Relaxed surfaces of TaC6Hf6Bi2Na (P-3m1)

Miller indices refer to the conventional cell with roughly a = 3.3 Å, c = 26.2 Å. A slab's termination, or an adsorbate's site, needn't be the most stable one. Unless it was free, the lattice is the bulk crystal's, which may come from another functional.

A (0001) slab (4 Bi, 12 C, 12 Hf, 2 Na and 2 Ta atoms), relaxed in r2SCAN:
32
Lattice="3.321 0 0 0 5.7522 0 0 0 40.6402" pbc="T T F"
Na 0 0.005 7.301
Bi 1.661 0.974 10.078
Bi 0 3.828 10.063
Hf 1.661 2.878 12.547
Hf 0 5.749 12.545
C 0 1.916 13.687
C 1.661 4.793 13.689
Hf 1.661 0.957 15.125
Hf 0 3.834 15.126
C 1.661 2.875 16.41
C 0 5.751 16.409
Hf 0 1.917 17.725
Hf 1.661 4.793 17.726
C 1.661 0.958 19.092
C 0 3.834 19.092
Ta 0 0 20.32
Ta 1.661 2.876 20.32
C 0 1.918 21.549
C 1.661 4.794 21.549
Hf 1.661 0.959 22.915
Hf 0 3.835 22.914
C 0 0.001 24.23
C 1.661 2.877 24.231
Hf 0 1.919 25.516
Hf 1.661 4.794 25.515
C 1.661 0.96 26.953
C 0 3.835 26.951
Hf 1.661 2.88 28.095
Hf 0 5.75 28.093
Bi 0 1.902 30.563
Bi 1.661 4.8 30.577
Na 1.661 2.871 33.339

A (0001) slab (2 Bi, 6 C, 6 Hf, 1 Na and 1 Ta atoms), relaxed in r2SCAN with the first 11 atoms held:
16
Lattice="3.321 0 0 -1.6605 2.8761 0 0 0 38.0184" pbc="T T F"
Hf 1.661 0.959 12.507
C 0 0 13.79
Hf 0 1.917 15.107
C 1.661 0.959 16.47
Ta 0 0 17.698
C 0 1.917 18.926
Hf 1.661 0.959 20.29
C 0 0 21.606
Hf 0 1.917 22.89
C 1.661 0.959 24.327
Hf 0 0 25.463
Bi 1.661 0.959 7.416
Hf 0 0 9.927
C 0 1.917 11.071
Bi 0 1.917 27.963
Na 0 0 30.964

A (0001) slab (8 Bi, 24 C, 24 Hf, 4 Na and 4 Ta atoms), relaxed in r2SCAN:
64
Lattice="3.321 0 0 0 11.5044 0 0 0 40.6402" pbc="T T F"
Na 0 0.164 7.271
Na 1.661 8.571 7.283
Bi 0 3.847 10.033
Bi 1.661 0.993 10.083
Bi 1.661 6.685 10.061
Bi 0 9.581 10.109
Hf 0 0 12.55
Hf 1.661 2.886 12.543
Hf 0 5.751 12.544
Hf 1.661 8.623 12.556
C 0 1.92 13.685
C 1.661 4.795 13.687
C 0 7.665 13.695
C 1.661 10.545 13.691
Hf 1.661 0.959 15.122
Hf 0 3.835 15.125
Hf 1.661 6.71 15.127
Hf 0 9.587 15.127
C 0 0 16.41
C 1.661 2.876 16.409
C 0 5.75 16.41
C 1.661 8.627 16.412
Hf 0 1.917 17.724
Hf 1.661 4.793 17.726
Hf 0 7.67 17.726
Hf 1.661 10.546 17.724
C 1.661 0.959 19.092
C 0 3.834 19.092
C 1.661 6.71 19.092
C 0 9.588 19.092
Ta 0 -0.001 20.32
Ta 1.661 2.877 20.321
Ta 0 5.753 20.321
Ta 1.661 8.627 20.32
C 0 1.918 21.548
C 1.661 4.793 21.549
C 0 7.67 21.548
C 1.661 10.547 21.548
Hf 1.661 0.959 22.916
Hf 0 3.834 22.916
Hf 1.661 6.711 22.914
Hf 0 9.587 22.914
C 0 0.001 24.231
C 1.661 2.876 24.23
C 0 5.753 24.228
C 1.661 8.631 24.23
Hf 0 1.917 25.518
Hf 1.661 4.794 25.513
Hf 0 7.671 25.514
Hf 1.661 10.546 25.515
C 0 3.835 26.949
C 1.661 6.716 26.946
C 1.661 0.957 26.955
C 0 9.586 26.953
Hf 1.661 2.876 28.091
Hf 0 5.758 28.084
Hf 1.661 8.63 28.097
Hf 0 11.495 28.098
Bi 1.661 4.8 30.531
Bi 0 1.883 30.558
Bi 0 7.695 30.579
Bi 1.661 10.534 30.607
Na 1.661 2.712 33.37
Na 0 5.809 33.357
